Relaxed surfaces of HfTaN (P4/nmm)

Miller indices refer to the conventional cell with roughly a = 3.3 Å, c = 7.8 Å. A slab's termination, or an adsorbate's site, needn't be the most stable one. Unless it was free, the lattice is the bulk crystal's, which may come from another functional.

A (001) slab (4 Hf, 4 N and 4 Ta atoms), relaxed in r2SCAN:
12
Lattice="3.3029 0 0 0 3.3029 0 0 0 28.4126" pbc="T T F"
N 0.826 0.826 7.478
Hf 2.477 2.477 7.732
Ta 0.826 0.826 9.663
Ta 2.477 2.477 11.016
Hf 0.826 0.826 13.063
N 2.477 2.477 13.164
N 0.826 0.826 15.248
Hf 2.477 2.477 15.349
Ta 0.826 0.826 17.397
Ta 2.477 2.477 18.75
Hf 0.826 0.826 20.68
N 2.477 2.477 20.935

A (110) slab (10 Hf, 10 N and 10 Ta atoms), relaxed in r2SCAN:
30
Lattice="4.671 0 0 0 7.7404 0 0 0 24.3419" pbc="T T F"
Ta 0 3.147 7.423
Ta 2.335 4.593 7.423
N 0 1.06 7.558
N 2.335 6.68 7.558
Hf 2.335 1.105 7.685
Hf 0 6.636 7.685
Ta 2.335 3.229 9.799
Ta 0 4.511 9.799
N 2.335 1.021 9.856
Hf 0 1.211 9.91
Hf 2.335 6.529 9.91
N 0 6.719 9.856
N 0 1.017 12.171
Hf 2.335 1.185 12.171
Ta 0 3.214 12.171
Ta 2.335 4.527 12.171
Hf 0 6.556 12.171
N 2.335 6.724 12.171
Hf 0 1.211 14.432
Hf 2.335 6.529 14.432
N 2.335 1.021 14.486
Ta 2.335 3.229 14.543
Ta 0 4.511 14.543
N 0 6.719 14.486
Hf 2.335 1.105 16.657
Hf 0 6.636 16.657
N 0 1.06 16.784
N 2.335 6.68 16.784
Ta 0 3.147 16.918
Ta 2.335 4.593 16.918

A (210) slab (14 Hf, 14 N and 14 Ta atoms), relaxed in r2SCAN:
42
Lattice="7.3854 0 0 0 7.7404 0 0 0 24.6011" pbc="T T F"
Ta 0.236 3.066 7.5
N 0.554 1.079 7.674
Hf 0.531 6.7 7.751
Ta 2.472 4.498 8.166
N 2.575 6.689 8.311
Hf 2.591 1.16 8.467
Ta 4.856 3.159 8.786
N 4.742 1.044 9.064
Hf 4.667 6.616 9.112
Hf 6.929 1.178 9.731
Ta 7.002 4.557 9.663
N 6.995 6.72 9.714
Ta 1.818 3.222 10.45
N 1.846 1.041 10.496
Hf 1.844 6.557 10.534
Ta 4.066 4.479 11.128
N 4.066 6.708 11.199
Hf 4.059 1.212 11.287
N 6.276 1.028 11.904
Ta 6.279 3.215 11.916
Hf 6.281 6.553 11.905
Hf 1.105 1.187 12.696
Ta 1.106 4.526 12.685
N 1.109 6.712 12.697
Hf 3.326 6.529 13.314
N 3.319 1.032 13.402
Ta 3.319 3.261 13.474
Hf 5.542 1.184 14.067
N 5.539 6.699 14.105
Ta 5.568 4.519 14.151
N 0.39 1.02 14.887
Ta 0.383 3.183 14.938
Hf 0.457 6.563 14.87
Hf 2.718 1.125 15.489
N 2.644 6.696 15.537
Ta 2.529 4.581 15.815
Hf 4.795 6.58 16.134
N 4.81 1.051 16.29
Ta 4.914 3.243 16.435
Hf 6.855 1.04 16.85
N 6.832 6.661 16.927
Ta 7.149 4.674 17.101

A (111) slab (10 Hf, 10 N and 10 Ta atoms), relaxed in r2SCAN:
30
Lattice="4.671 0 0 2.3355 8.0851 0 0 0 25.7879" pbc="T T F"
Ta 4.671 4.082 7.748
N 4.671 6.045 8.153
Hf 2.335 5.992 8.325
N 2.335 8.007 8.821
Hf 4.671 8.056 8.941
Ta 4.671 1.878 9.351
Ta 2.335 3.364 9.416
Hf 4.671 5.206 10.392
N 2.335 5.389 10.41
N 4.671 7.368 11.009
Hf 2.335 7.528 11.114
Ta 2.335 1.421 11.539
Ta 4.671 2.638 11.964
Hf 2.335 4.572 12.531
N 4.671 4.75 12.592
N 2.335 6.698 13.196
Hf 4.671 6.875 13.257
Ta 4.671 0.725 13.824
Ta 2.335 1.942 14.249
Hf 4.671 3.919 14.674
N 2.335 4.079 14.779
N 4.671 6.059 15.378
Hf 2.335 6.242 15.396
Ta 4.671 1.485 16.437
Ta 4.671 8.084 16.372
Hf 2.335 3.392 16.847
N 4.671 3.441 16.967
Hf 4.671 5.456 17.463
N 2.335 5.403 17.635
Ta 2.335 7.366 18.039
